Relaxed structures from a DFT study of H at the coincidence interface of Ir(111) with Ta-terminated WC-type TaN(0001)

They can include metastable forms and reference structures, such as a clean host or a free molecule. Learned potentials proposed many of the starting structures, and made any amorphous part.

A slab (HIr96N39Ta52, net moment 3.1 μB), relaxed in r2SCAN with the first 42 atoms held:
188
Lattice="10.8748 0 0 -5.4374 9.4178 0 0 0 34.94" pbc="T T F"
N 0.794 2.904 13.614
N 3.691 3.576 13.62
N -1.304 5.081 13.62
N 1.628 5.771 13.597
N 4.528 6.481 13.614
N -0.437 7.926 13.614
N 2.497 8.654 13.62
N 2.89 0.687 13.651
N 5.841 1.395 13.658
N 8.748 2.189 13.658
N 6.608 4.309 13.658
N -3.405 7.219 13.651
N 5.399 9.405 13.651
Ta 4.644 0.145 15.103
Ta 7.623 0.894 15.105
Ta -0.446 1.777 15.103
Ta 2.394 2.377 15.102
Ta 5.282 3.017 15.105
Ta 8.292 3.983 15.105
Ta 0.354 4.648 15.075
Ta 3.237 5.228 15.075
Ta 6.123 5.971 15.103
Ta -1.693 6.804 15.102
Ta 1.293 7.435 15.075
Ta 4.184 8.131 15.102
Ta -3.809 8.91 15.086
Ir 1.628 5.771 17.238
Ir 1.616 1.017 17.322
Ir 0.355 3.316 17.318
Ir 3.124 3.526 17.295
Ir -1.064 5.597 17.295
Ir 4.391 5.895 17.318
Ir 0.139 8.101 17.318
Ir 5.751 8.137 17.322
Ir -2.483 8.158 17.322
Ir 2.824 8.189 17.295
Ir 9.727 0.962 17.374
Ir 4.289 1.16 17.374
Ir 7.18 5.771 17.374
Ir 6.96 1.103 17.509
Ir 8.442 3.304 17.509
Ir 5.795 3.487 17.509
H 7.065 2.631 5.556
Ta 4.546 0.207 6.505
Ta 7.488 0.926 6.51
Ta -0.45 1.661 6.505
Ta 2.473 2.393 6.506
Ta 5.378 3.118 6.51
Ta 8.33 3.849 6.51
Ta 0.362 4.562 6.5
Ta 3.307 5.278 6.5
Ta 6.226 6.024 6.505
Ta -1.72 6.727 6.506
Ta 1.214 7.471 6.499
Ta 4.131 8.191 6.506
Ta -3.809 8.909 6.503
N 2.884 0.697 7.97
N 5.813 1.424 7.966
N 8.737 2.15 7.966
N 0.792 2.871 7.966
N 3.715 3.597 7.964
N 6.646 4.319 7.966
N -1.298 5.049 7.964
N 1.628 5.77 7.96
N 4.557 6.496 7.966
N -3.393 7.219 7.97
N -0.464 7.944 7.966
N 2.467 8.665 7.964
N 5.394 9.395 7.97
Ta 4.558 0.215 9.36
Ta 7.486 0.942 9.361
Ta -0.463 1.667 9.36
Ta 2.465 2.388 9.358
Ta 5.393 3.112 9.361
Ta 8.318 3.839 9.361
Ta 0.373 4.564 9.351
Ta 3.301 5.287 9.351
Ta 6.227 6.011 9.36
Ta -1.72 6.737 9.358
Ta 1.211 7.461 9.351
Ta 4.14 8.186 9.358
Ta -3.809 8.91 9.362
N 2.885 0.696 10.799
N 5.816 1.422 10.798
N 8.738 2.153 10.798
N 0.792 2.873 10.789
N 3.721 3.59 10.79
N 6.643 4.318 10.798
N -1.307 5.048 10.79
N 1.628 5.771 10.777
N 4.555 6.495 10.789
N -3.395 7.219 10.799
N -0.463 7.943 10.789
N 2.47 8.674 10.79
N 5.394 9.396 10.799
Ta 4.565 0.209 12.231
Ta 7.494 0.944 12.236
Ta -0.461 1.677 12.231
Ta 2.466 2.384 12.226
Ta 5.39 3.104 12.236
Ta 8.312 3.846 12.236
Ta 0.37 4.569 12.212
Ta 3.297 5.282 12.212
Ta 6.218 6.008 12.231
Ta -1.724 6.738 12.227
Ta 1.217 7.461 12.212
Ta 4.142 8.189 12.227
Ta -3.809 8.91 12.234
Ir 0.256 0.257 19.609
Ir 2.977 0.299 19.609
Ir 8.369 0.262 19.647
Ir 1.657 2.651 19.619
Ir 4.362 2.688 19.647
Ir -2.409 4.945 19.648
Ir 0.295 4.965 19.613
Ir 2.992 5.02 19.614
Ir -3.784 7.34 19.609
Ir -1.087 7.307 19.619
Ir 1.597 7.329 19.614
Ir 4.317 7.356 19.619
Ir 5.65 0.263 19.651
Ir -1.049 2.59 19.65
Ir 7.066 2.631 19.712
Ir 5.721 5.043 19.65
Ir 0.289 1.833 21.839
Ir 2.995 1.851 21.842
Ir -1.069 4.182 21.845
Ir 1.645 4.199 21.836
Ir 4.355 4.228 21.845
Ir -2.447 6.549 21.842
Ir 0.261 6.543 21.836
Ir 2.983 6.57 21.836
Ir 5.71 6.578 21.839
Ir -3.808 8.91 21.831
Ir -1.11 8.901 21.839
Ir 1.603 8.902 21.846
Ir 4.342 8.912 21.842
Ir 5.696 1.848 21.86
Ir 8.432 1.835 21.86
Ir 7.074 4.212 21.86
Ir 1.632 1.061 24.075
Ir 4.345 1.056 24.071
Ir 7.065 1.058 24.068
Ir 9.792 1.062 24.071
Ir 0.276 3.416 24.067
Ir 2.99 3.416 24.066
Ir 5.705 3.42 24.069
Ir 8.43 3.416 24.068
Ir -1.09 5.769 24.066
Ir 1.629 5.771 24.057
Ir 4.345 5.776 24.067
Ir 7.063 5.776 24.071
Ir -2.451 8.124 24.075
Ir 0.267 8.121 24.067
Ir 2.987 8.127 24.066
Ir 5.708 8.128 24.075
Ir 0.273 0.278 26.281
Ir 2.989 0.275 26.281
Ir 5.707 0.275 26.278
Ir 8.428 0.277 26.276
Ir -1.086 2.632 26.278
Ir 1.633 2.632 26.278
Ir 4.348 2.631 26.276
Ir 7.067 2.632 26.276
Ir -2.449 4.987 26.276
Ir 0.272 4.985 26.276
Ir 2.989 4.988 26.275
Ir 5.706 4.988 26.278
Ir -3.809 7.342 26.281
Ir -1.09 7.338 26.279
Ir 1.628 7.339 26.276
Ir 4.347 7.343 26.279
Ir 5.708 1.846 28.448
Ir 8.428 1.847 28.448
Ir -1.088 4.2 28.448
Ir 1.633 4.201 28.448
Ir 4.351 4.202 28.448
Ir 7.068 4.202 28.448
Ir 0.27 6.554 28.447
Ir 2.989 6.558 28.447
Ir 1.629 8.911 28.448
Ir 0.273 1.848 28.45
Ir 2.992 1.845 28.451
Ir -2.45 6.555 28.451
Ir 5.707 6.556 28.451
Ir -3.807 8.91 28.453
Ir -1.088 8.909 28.451
Ir 4.349 8.913 28.452

A slab (HIr96N39Ta52, net moment 4 μB), relaxed in r2SCAN with the first 42 atoms held:
188
Lattice="10.8748 0 0 -5.4374 9.4178 0 0 0 34.94" pbc="T T F"
N 0.794 2.904 13.614
N 3.691 3.576 13.62
N -1.304 5.081 13.62
N 1.628 5.771 13.597
N 4.528 6.481 13.614
N -0.437 7.926 13.614
N 2.497 8.654 13.62
N 2.89 0.687 13.651
N 5.841 1.395 13.658
N 8.748 2.189 13.658
N 6.608 4.309 13.658
N -3.405 7.219 13.651
N 5.399 9.405 13.651
Ta 4.644 0.145 15.103
Ta 7.623 0.894 15.105
Ta -0.446 1.777 15.103
Ta 2.394 2.377 15.102
Ta 5.282 3.017 15.105
Ta 8.292 3.983 15.105
Ta 0.354 4.648 15.075
Ta 3.237 5.228 15.075
Ta 6.123 5.971 15.103
Ta -1.693 6.804 15.102
Ta 1.293 7.435 15.075
Ta 4.184 8.131 15.102
Ta -3.809 8.91 15.086
Ir 1.628 5.771 17.238
Ir 1.616 1.017 17.322
Ir 0.355 3.316 17.318
Ir 3.124 3.526 17.295
Ir -1.064 5.597 17.295
Ir 4.391 5.895 17.318
Ir 0.139 8.101 17.318
Ir 5.751 8.137 17.322
Ir -2.483 8.158 17.322
Ir 2.824 8.189 17.295
Ir 9.727 0.962 17.374
Ir 4.289 1.16 17.374
Ir 7.18 5.771 17.374
Ir 6.96 1.103 17.509
Ir 8.442 3.304 17.509
Ir 5.795 3.487 17.509
Ta 4.556 0.216 6.505
Ta 7.484 0.942 6.506
Ta -0.464 1.665 6.505
Ta 2.465 2.388 6.504
Ta 5.393 3.113 6.506
Ta 8.319 3.838 6.506
Ta 0.372 4.562 6.5
Ta 3.302 5.287 6.5
Ta 6.229 6.012 6.505
Ta -1.72 6.736 6.504
Ta 1.209 7.462 6.5
Ta 4.138 8.186 6.504
Ta -3.809 8.91 6.507
N 2.883 0.697 7.969
N 5.812 1.423 7.97
N 8.739 2.149 7.97
N 0.792 2.872 7.966
N 3.72 3.595 7.966
N 6.646 4.321 7.97
N -1.302 5.046 7.966
N 1.628 5.77 7.961
N 4.557 6.495 7.966
N -3.393 7.22 7.969
N -0.464 7.944 7.966
N 2.466 8.67 7.966
N 5.394 9.394 7.969
Ta 4.557 0.215 9.36
Ta 7.486 0.942 9.361
Ta -0.463 1.667 9.36
Ta 2.465 2.388 9.357
Ta 5.393 3.112 9.361
Ta 8.318 3.84 9.361
Ta 0.372 4.564 9.351
Ta 3.301 5.286 9.351
Ta 6.227 6.012 9.36
Ta -1.72 6.737 9.357
Ta 1.211 7.462 9.35
Ta 4.139 8.187 9.357
Ta -3.809 8.91 9.361
N 2.886 0.696 10.799
N 5.815 1.421 10.8
N 8.738 2.153 10.799
N 0.792 2.873 10.789
N 3.721 3.59 10.789
N 6.643 4.319 10.799
N -1.307 5.048 10.789
N 1.628 5.771 10.777
N 4.556 6.495 10.789
N -3.395 7.218 10.799
N -0.463 7.943 10.789
N 2.47 8.673 10.789
N 5.394 9.397 10.798
Ta 4.565 0.209 12.232
Ta 7.494 0.944 12.236
Ta -0.461 1.677 12.231
Ta 2.466 2.384 12.226
Ta 5.391 3.104 12.236
Ta 8.312 3.846 12.236
Ta 0.37 4.569 12.212
Ta 3.297 5.282 12.212
Ta 6.218 6.008 12.232
Ta -1.723 6.738 12.226
Ta 1.217 7.461 12.212
Ta 4.142 8.189 12.226
Ta -3.809 8.91 12.234
Ir 0.256 0.257 19.61
Ir 2.976 0.299 19.609
Ir 5.65 0.263 19.649
Ir 8.369 0.262 19.647
Ir 1.655 2.65 19.629
Ir 4.361 2.688 19.647
Ir -2.409 4.945 19.648
Ir 0.295 4.964 19.613
Ir 2.992 5.019 19.614
Ir -3.785 7.34 19.609
Ir -1.088 7.306 19.618
Ir 1.597 7.329 19.613
Ir 4.316 7.355 19.617
Ir -1.05 2.591 19.651
Ir 7.066 2.632 19.711
Ir 5.721 5.042 19.651
Ir 0.287 1.832 21.842
Ir 2.996 1.849 21.844
Ir -1.07 4.182 21.847
Ir 1.644 4.201 21.838
Ir 4.355 4.228 21.846
Ir -2.447 6.549 21.842
Ir 0.261 6.545 21.834
Ir 2.982 6.571 21.834
Ir 5.71 6.578 21.84
Ir -3.808 8.909 21.832
Ir -1.11 8.899 21.838
Ir 1.602 8.902 21.848
Ir 4.34 8.911 21.841
Ir 5.696 1.847 21.86
Ir 8.43 1.834 21.859
Ir 7.074 4.211 21.861
Ir 1.629 5.761 24.046
Ir 1.631 1.059 24.083
Ir 4.336 1.06 24.061
Ir 7.065 1.057 24.07
Ir 9.8 1.066 24.061
Ir 0.274 3.417 24.075
Ir 2.991 3.416 24.074
Ir 5.704 3.418 24.069
Ir 8.431 3.414 24.068
Ir -1.089 5.769 24.066
Ir 4.343 5.776 24.067
Ir 7.063 5.776 24.071
Ir -2.45 8.125 24.075
Ir 0.267 8.121 24.069
Ir 2.987 8.127 24.067
Ir 5.706 8.129 24.075
Ir 0.264 0.276 26.285
Ir 2.997 0.273 26.285
Ir 5.715 0.27 26.283
Ir 8.419 0.272 26.281
Ir -1.093 2.625 26.281
Ir 1.632 2.632 26.281
Ir 4.353 2.623 26.279
Ir 7.067 2.624 26.273
Ir -2.449 4.986 26.273
Ir 0.275 4.993 26.28
Ir 2.985 4.996 26.279
Ir 5.705 4.987 26.275
Ir -3.809 7.341 26.279
Ir -1.084 7.341 26.276
Ir 1.628 7.349 26.28
Ir 4.34 7.346 26.276
Ir 5.703 1.856 28.446
Ir 8.431 1.857 28.446
Ir -1.089 4.199 28.445
Ir 1.632 4.2 28.448
Ir 4.35 4.202 28.446
Ir 7.067 4.203 28.445
Ir 0.263 6.545 28.446
Ir 2.995 6.549 28.445
Ir -2.451 6.553 28.448
Ir 5.707 6.555 28.447
Ir -1.1 8.908 28.448
Ir 4.359 8.912 28.449
Ir 0.272 1.848 28.451
Ir 2.99 1.846 28.452
Ir -3.808 8.91 28.451
Ir 1.63 8.909 28.543
H 1.623 8.924 30.126

A slab (HIr96N39Ta52, net moment 3.9 μB), relaxed in r2SCAN with the first 42 atoms held:
188
Lattice="10.8748 0 0 -5.4374 9.4178 0 0 0 34.94" pbc="T T F"
N 0.794 2.904 13.614
N 3.691 3.576 13.62
N -1.304 5.081 13.62
N 1.628 5.771 13.597
N 4.528 6.481 13.614
N -0.437 7.926 13.614
N 2.497 8.654 13.62
N 2.89 0.687 13.651
N 5.841 1.395 13.658
N 8.748 2.189 13.658
N 6.608 4.309 13.658
N -3.405 7.219 13.651
N 5.399 9.405 13.651
Ta 4.644 0.145 15.103
Ta 7.623 0.894 15.105
Ta -0.446 1.777 15.103
Ta 2.394 2.377 15.102
Ta 5.282 3.017 15.105
Ta 8.292 3.983 15.105
Ta 0.354 4.648 15.075
Ta 3.237 5.228 15.075
Ta 6.123 5.971 15.103
Ta -1.693 6.804 15.102
Ta 1.293 7.435 15.075
Ta 4.184 8.131 15.102
Ta -3.809 8.91 15.086
Ir 1.628 5.771 17.238
Ir 1.616 1.017 17.322
Ir 0.355 3.316 17.318
Ir 3.124 3.526 17.295
Ir -1.064 5.597 17.295
Ir 4.391 5.895 17.318
Ir 0.139 8.101 17.318
Ir 5.751 8.137 17.322
Ir -2.483 8.158 17.322
Ir 2.824 8.189 17.295
Ir 9.727 0.962 17.374
Ir 4.289 1.16 17.374
Ir 7.18 5.771 17.374
Ir 6.96 1.103 17.509
Ir 8.442 3.304 17.509
Ir 5.795 3.487 17.509
Ta 4.556 0.216 6.505
Ta 7.484 0.942 6.506
Ta -0.464 1.665 6.505
Ta 2.465 2.388 6.504
Ta 5.393 3.113 6.506
Ta 8.319 3.838 6.506
Ta 0.372 4.562 6.5
Ta 3.302 5.287 6.5
Ta 6.229 6.012 6.505
Ta -1.72 6.736 6.504
Ta 1.209 7.462 6.5
Ta 4.138 8.186 6.504
Ta -3.809 8.909 6.507
N 2.883 0.697 7.97
N 5.811 1.423 7.971
N 8.739 2.149 7.97
N 0.792 2.872 7.966
N 3.72 3.595 7.966
N 6.646 4.321 7.971
N -1.302 5.046 7.966
N 1.628 5.77 7.961
N 4.557 6.495 7.966
N -3.393 7.22 7.97
N -0.464 7.944 7.966
N 2.466 8.67 7.966
N 5.394 9.394 7.97
Ta 4.557 0.215 9.36
Ta 7.486 0.942 9.361
Ta -0.463 1.667 9.36
Ta 2.465 2.388 9.357
Ta 5.393 3.112 9.361
Ta 8.318 3.84 9.361
Ta 0.372 4.564 9.351
Ta 3.301 5.286 9.351
Ta 6.227 6.012 9.36
Ta -1.72 6.737 9.357
Ta 1.211 7.462 9.351
Ta 4.139 8.187 9.357
Ta -3.809 8.91 9.362
N 2.886 0.696 10.799
N 5.815 1.421 10.8
N 8.738 2.153 10.799
N 0.792 2.873 10.789
N 3.721 3.59 10.789
N 6.643 4.319 10.799
N -1.307 5.048 10.789
N 1.628 5.771 10.778
N 4.555 6.495 10.789
N -3.395 7.218 10.799
N -0.463 7.943 10.789
N 2.47 8.673 10.789
N 5.394 9.397 10.799
Ta 4.565 0.209 12.232
Ta 7.494 0.944 12.236
Ta -0.461 1.677 12.232
Ta 2.466 2.384 12.226
Ta 5.391 3.104 12.236
Ta 8.312 3.846 12.236
Ta 0.37 4.569 12.212
Ta 3.297 5.282 12.212
Ta 6.218 6.008 12.232
Ta -1.724 6.738 12.226
Ta 1.217 7.461 12.212
Ta 4.142 8.189 12.226
Ta -3.809 8.91 12.234
Ir 0.256 0.257 19.609
Ir 2.977 0.299 19.609
Ir 8.37 0.263 19.648
Ir 1.657 2.652 19.619
Ir 4.363 2.689 19.648
Ir -2.409 4.945 19.648
Ir 0.296 4.966 19.613
Ir 2.992 5.021 19.614
Ir -3.784 7.341 19.608
Ir -1.087 7.308 19.62
Ir 1.597 7.33 19.614
Ir 4.317 7.357 19.619
Ir 5.65 0.265 19.652
Ir -1.048 2.591 19.65
Ir 7.066 2.631 19.713
Ir 5.722 5.043 19.651
Ir 0.289 1.834 21.84
Ir 2.994 1.851 21.843
Ir -1.068 4.183 21.845
Ir 1.645 4.201 21.835
Ir 4.355 4.231 21.846
Ir 0.262 6.544 21.835
Ir -2.447 6.551 21.842
Ir 2.984 6.571 21.836
Ir 5.711 6.58 21.839
Ir -3.808 8.911 21.831
Ir -1.111 8.901 21.84
Ir 1.605 8.902 21.846
Ir 4.343 8.913 21.842
Ir 5.696 1.849 21.861
Ir 8.434 1.836 21.861
Ir 7.075 4.214 21.861
Ir 1.633 1.062 24.075
Ir 4.347 1.058 24.07
Ir 7.064 1.06 24.067
Ir 9.792 1.063 24.072
Ir 0.276 3.417 24.066
Ir 2.991 3.418 24.065
Ir 5.706 3.419 24.067
Ir 8.431 3.417 24.068
Ir -1.089 5.77 24.065
Ir 1.63 5.772 24.056
Ir 4.346 5.777 24.068
Ir 7.064 5.777 24.071
Ir -2.45 8.126 24.076
Ir 0.268 8.123 24.067
Ir 2.988 8.129 24.066
Ir 5.708 8.129 24.076
Ir 0.274 0.276 26.285
Ir 2.985 0.274 26.282
Ir 5.708 0.277 26.276
Ir 8.433 0.276 26.277
Ir -1.085 2.631 26.276
Ir 1.633 2.632 26.277
Ir 4.349 2.632 26.274
Ir 7.068 2.633 26.273
Ir -2.449 4.99 26.274
Ir 0.273 4.987 26.272
Ir 2.991 4.991 26.274
Ir 5.707 4.995 26.279
Ir -3.811 7.345 26.285
Ir -1.091 7.339 26.277
Ir 1.631 7.341 26.274
Ir 4.351 7.346 26.282
Ir 5.709 1.847 28.446
Ir 0.273 1.869 28.449
Ir 2.994 1.85 28.45
Ir 8.426 1.852 28.446
Ir -1.087 4.201 28.446
Ir 1.635 4.202 28.446
Ir 4.35 4.2 28.445
Ir 7.071 4.201 28.446
Ir -2.432 6.546 28.45
Ir 0.271 6.556 28.445
Ir 2.975 6.55 28.446
Ir -1.083 8.909 28.448
Ir 1.627 8.913 28.445
Ir 5.709 6.521 28.475
Ir -3.776 8.929 28.478
Ir 4.318 8.933 28.477
H 5.707 8.133 29.477

A slab (HIr96N39Ta52, net moment 4 μB), relaxed in r2SCAN with the first 42 atoms held:
188
Lattice="10.8748 0 0 -5.4374 9.4178 0 0 0 34.94" pbc="T T F"
N 0.794 2.904 13.614
N 3.691 3.576 13.62
N -1.304 5.081 13.62
N 1.628 5.771 13.597
N 4.528 6.481 13.614
N -0.437 7.926 13.614
N 2.497 8.654 13.62
N 2.89 0.687 13.651
N 5.841 1.395 13.658
N 8.748 2.189 13.658
N 6.608 4.309 13.658
N -3.405 7.219 13.651
N 5.399 9.405 13.651
Ta 4.644 0.145 15.103
Ta 7.623 0.894 15.105
Ta -0.446 1.777 15.103
Ta 2.394 2.377 15.102
Ta 5.282 3.017 15.105
Ta 8.292 3.983 15.105
Ta 0.354 4.648 15.075
Ta 3.237 5.228 15.075
Ta 6.123 5.971 15.103
Ta -1.693 6.804 15.102
Ta 1.293 7.435 15.075
Ta 4.184 8.131 15.102
Ta -3.809 8.91 15.086
Ir 1.628 5.771 17.238
Ir 1.616 1.017 17.322
Ir 0.355 3.316 17.318
Ir 3.124 3.526 17.295
Ir -1.064 5.597 17.295
Ir 4.391 5.895 17.318
Ir 0.139 8.101 17.318
Ir 5.751 8.137 17.322
Ir -2.483 8.158 17.322
Ir 2.824 8.189 17.295
Ir 9.727 0.962 17.374
Ir 4.289 1.16 17.374
Ir 7.18 5.771 17.374
Ir 6.96 1.103 17.509
Ir 8.442 3.304 17.509
Ir 5.795 3.487 17.509
Ta 4.556 0.216 6.505
Ta 7.484 0.942 6.506
Ta -0.464 1.665 6.505
Ta 2.465 2.388 6.504
Ta 5.393 3.113 6.506
Ta 8.319 3.838 6.506
Ta 0.372 4.562 6.5
Ta 3.302 5.287 6.5
Ta 6.229 6.012 6.505
Ta -1.72 6.736 6.504
Ta 1.209 7.462 6.5
Ta 4.138 8.186 6.504
Ta -3.81 8.909 6.507
N 2.883 0.697 7.97
N 5.811 1.423 7.97
N 8.739 2.149 7.97
N 0.792 2.872 7.966
N 3.72 3.595 7.966
N 6.646 4.321 7.97
N -1.302 5.046 7.966
N 1.628 5.77 7.961
N 4.557 6.495 7.966
N -3.393 7.22 7.97
N -0.464 7.944 7.966
N 2.466 8.67 7.966
N 5.394 9.394 7.97
Ta 4.557 0.215 9.36
Ta 7.486 0.942 9.361
Ta -0.463 1.667 9.36
Ta 2.465 2.388 9.357
Ta 5.393 3.112 9.361
Ta 8.318 3.84 9.361
Ta 0.372 4.564 9.351
Ta 3.301 5.286 9.351
Ta 6.227 6.012 9.36
Ta -1.72 6.737 9.357
Ta 1.211 7.462 9.351
Ta 4.139 8.187 9.357
Ta -3.809 8.91 9.362
N 2.886 0.696 10.799
N 5.815 1.421 10.8
N 8.738 2.153 10.799
N 0.792 2.873 10.789
N 3.721 3.59 10.789
N 6.643 4.319 10.799
N -1.307 5.048 10.789
N 1.628 5.771 10.778
N 4.555 6.495 10.789
N -3.395 7.218 10.799
N -0.463 7.943 10.789
N 2.47 8.673 10.789
N 5.394 9.397 10.799
Ta 4.565 0.209 12.232
Ta 7.494 0.944 12.236
Ta -0.461 1.677 12.231
Ta 2.466 2.384 12.226
Ta 5.391 3.104 12.236
Ta 8.312 3.846 12.236
Ta 0.37 4.569 12.212
Ta 3.297 5.282 12.212
Ta 6.218 6.008 12.232
Ta -1.723 6.738 12.226
Ta 1.217 7.461 12.212
Ta 4.142 8.189 12.226
Ta -3.809 8.91 12.234
Ir 0.256 0.257 19.609
Ir 2.978 0.299 19.609
Ir 8.369 0.263 19.649
Ir 1.657 2.651 19.619
Ir 4.363 2.689 19.647
Ir -2.409 4.945 19.648
Ir 0.295 4.965 19.613
Ir 2.993 5.021 19.613
Ir -3.784 7.34 19.609
Ir -1.087 7.308 19.619
Ir 1.597 7.33 19.615
Ir 4.317 7.356 19.619
Ir 5.651 0.264 19.652
Ir -1.049 2.591 19.651
Ir 7.066 2.631 19.713
Ir 5.722 5.043 19.65
Ir 0.29 1.834 21.839
Ir 2.995 1.851 21.841
Ir -1.068 4.183 21.845
Ir 1.645 4.2 21.834
Ir 4.355 4.229 21.845
Ir 0.262 6.543 21.835
Ir -2.447 6.551 21.843
Ir 2.984 6.57 21.835
Ir 5.711 6.579 21.84
Ir -3.807 8.91 21.832
Ir -1.111 8.9 21.84
Ir 1.603 8.902 21.847
Ir 4.344 8.912 21.843
Ir 5.695 1.849 21.862
Ir 8.433 1.836 21.862
Ir 7.075 4.214 21.861
Ir 1.632 1.061 24.073
Ir 4.346 1.057 24.07
Ir 7.066 1.059 24.072
Ir 9.792 1.063 24.071
Ir 0.276 3.416 24.066
Ir 2.991 3.417 24.065
Ir 5.705 3.419 24.067
Ir 8.432 3.416 24.067
Ir -1.09 5.77 24.064
Ir 1.63 5.772 24.056
Ir 4.346 5.777 24.066
Ir 7.064 5.776 24.074
Ir -2.449 8.125 24.078
Ir 0.269 8.122 24.066
Ir 2.987 8.128 24.065
Ir 5.708 8.129 24.078
Ir 0.276 0.274 26.282
Ir 2.987 0.272 26.281
Ir 5.706 0.275 26.277
Ir 8.43 0.277 26.275
Ir -1.085 2.633 26.277
Ir 1.633 2.632 26.275
Ir 4.348 2.632 26.275
Ir 7.067 2.635 26.274
Ir -2.45 4.992 26.277
Ir 0.273 4.986 26.272
Ir 2.99 4.989 26.272
Ir 5.709 4.993 26.278
Ir -3.808 7.342 26.285
Ir -1.094 7.338 26.279
Ir 1.629 7.339 26.275
Ir 4.352 7.343 26.279
Ir 2.993 1.849 28.449
Ir 5.709 1.847 28.447
Ir 8.427 1.847 28.446
Ir 0.273 1.851 28.448
Ir -1.084 4.2 28.445
Ir 1.634 4.202 28.445
Ir 4.35 4.201 28.445
Ir 7.069 4.184 28.444
Ir 0.273 6.553 28.445
Ir 2.988 6.558 28.445
Ir -1.071 8.918 28.446
Ir 1.63 8.912 28.445
Ir 4.333 8.924 28.448
Ir -2.42 6.538 28.485
Ir 5.68 6.541 28.483
Ir -3.807 8.944 28.486
H -3.8 7.336 29.474
